Relaxed crystal structures

MnInGaS4 (P3m1), relaxed in r2SCAN:
{"group": "P3m1", "cell": {"a": 3.822, "c": 12.242}, "sites": [["In", "1a", 0, 0, 0.5], ["Mn", "1b", "1/3", "2/3", 0.186], ["Ga", "1c", "2/3", "1/3", 0.8107], ["S", "1c", "2/3", "1/3", 0.1266], ["S", "1b", "1/3", "2/3", 0.3927], ["S", "1c", "2/3", "1/3", 0.6253], ["S", "1b", "1/3", "2/3", 0.8784]]}

NaMn2InS4 (P-3m1), relaxed in r2SCAN:
{"group": "P-3m1", "cell": {"a": 3.848, "c": 13.231}, "sites": [["Na", "1a", 0, 0, 0], ["In", "1b", 0, 0, 0.5], ["Mn", "2d", "1/3", "2/3", 0.2127], ["S", "2d", "2/3", "1/3", 0.1412], ["S", "2d", "1/3", "2/3", 0.3935]]}

NaCo2InS4 (P-3m1), relaxed in r2SCAN:
{"group": "P-3m1", "cell": {"a": 3.77, "c": 12.783}, "sites": [["Na", "1a", 0, 0, 0], ["In", "1b", 0, 0, 0.5], ["Co", "2d", "1/3", "2/3", 0.211], ["S", "2d", "2/3", "1/3", 0.1491], ["S", "2d", "1/3", "2/3", 0.3879]]}

NaMnInS3 (R3m), relaxed in r2SCAN:
{"group": "R3m", "cell": {"a": 3.839, "c": 29.797}, "sites": [["Na", "3a", 0, 0, 0.9371], ["Mn", "3a", 0, 0, 0.6987], ["In", "3a", 0, 0, 0.1596], ["S", "3a", 0, 0, 0.3336], ["S", "3a", 0, 0, 0.7791], ["S", "3a", 0, 0, 0.542]]}

MgFeInS4 (P3m1), relaxed in r2SCAN:
{"group": "P3m1", "cell": {"a": 3.827, "c": 12.466}, "sites": [["Mg", "1a", 0, 0, 0.5], ["Fe", "1b", "1/3", "2/3", 0.2148], ["In", "1c", "2/3", "1/3", 0.7959], ["S", "1c", "2/3", "1/3", 0.156], ["S", "1b", "1/3", "2/3", 0.3901], ["S", "1c", "2/3", "1/3", 0.6049], ["S", "1b", "1/3", "2/3", 0.889]]}

FeInS3 (Cmcm), relaxed in r2SCAN:
{"group": "Cmcm", "cell": {"a": 3.939, "b": 6.714, "c": 15.46}, "sites": [["Fe", "4c", 0, 0.317, 0.25], ["In", "4a", 0, 0, 0], ["S", "4c", 0, 0.9898, 0.25], ["S", "8f", 0, 0.3333, 0.0894]]}

KMnInS3 (R3m), relaxed in r2SCAN:
{"group": "R3m", "cell": {"a": 3.893, "c": 31.745}, "sites": [["K", "3a", 0, 0, 0.9292], ["Mn", "3a", 0, 0, 0.6952], ["In", "3a", 0, 0, 0.1477], ["S", "3a", 0, 0, 0.3333], ["S", "3a", 0, 0, 0.7706], ["S", "3a", 0, 0, 0.5262]]}

LiMnInS3 (R3m), relaxed in r2SCAN:
{"group": "R3m", "cell": {"a": 3.789, "c": 28.463}, "sites": [["Li", "3a", 0, 0, 0.9467], ["Mn", "3a", 0, 0, 0.7047], ["In", "3a", 0, 0, 0.1722], ["S", "3a", 0, 0, 0.3368], ["S", "3a", 0, 0, 0.7888], ["S", "3a", 0, 0, 0.558]]}

NiInGaS4 (P3m1), relaxed in r2SCAN:
{"group": "P3m1", "cell": {"a": 3.716, "c": 12.565}, "sites": [["Ni", "1a", 0, 0, 0.5], ["Ga", "1b", "1/3", "2/3", 0.2318], ["In", "1c", "2/3", "1/3", 0.7845], ["S", "1c", "2/3", "1/3", 0.1539], ["S", "1b", "1/3", "2/3", 0.4074], ["S", "1c", "2/3", "1/3", 0.5937], ["S", "1b", "1/3", "2/3", 0.8833]]}

NaMnInS3 (Cmcm), relaxed in r2SCAN:
{"group": "Cmcm", "cell": {"a": 3.786, "b": 13.014, "c": 10.736}, "sites": [["Na", "4c", 0, 0.7481, 0.25], ["In", "4a", 0, 0, 0], ["Mn", "4c", 0, 0.4741, 0.25], ["S", "8f", 0, 0.3731, 0.065], ["S", "4c", 0, 0.0833, 0.25]]}

NaMnInS3 (P63mc), relaxed in r2SCAN:
{"group": "P6_3mc", "cell": {"a": 3.84, "c": 19.855}, "sites": [["Na", "2b", "1/3", "2/3", 0.4051], ["Mn", "2b", "1/3", "2/3", 0.0475], ["In", "2a", 0, 0, 0.2388], ["S", "2a", 0, 0, -0.0003], ["S", "2b", "1/3", "2/3", 0.168], ["S", "2b", "1/3", "2/3", 0.8124]]}

NaMnInS3 (P21), relaxed in r2SCAN:
{"group": "P2_1", "cell": {"a": 7.322, "b": 6.547, "c": 7.264, "beta": 120.26}, "sites": [["Na", "2a", 0.3292, 0.97, -0.0123], ["Mn", "2a", 0.0024, -0.006, 0.3333], ["In", "2a", 0.6756, -0.0144, 0.6687], ["S", "2a", 0.2955, 0.3916, -0.0049], ["S", "2a", 0.0351, 0.357, 0.3797], ["S", "2a", 0.6701, 0.368, 0.6387]]}
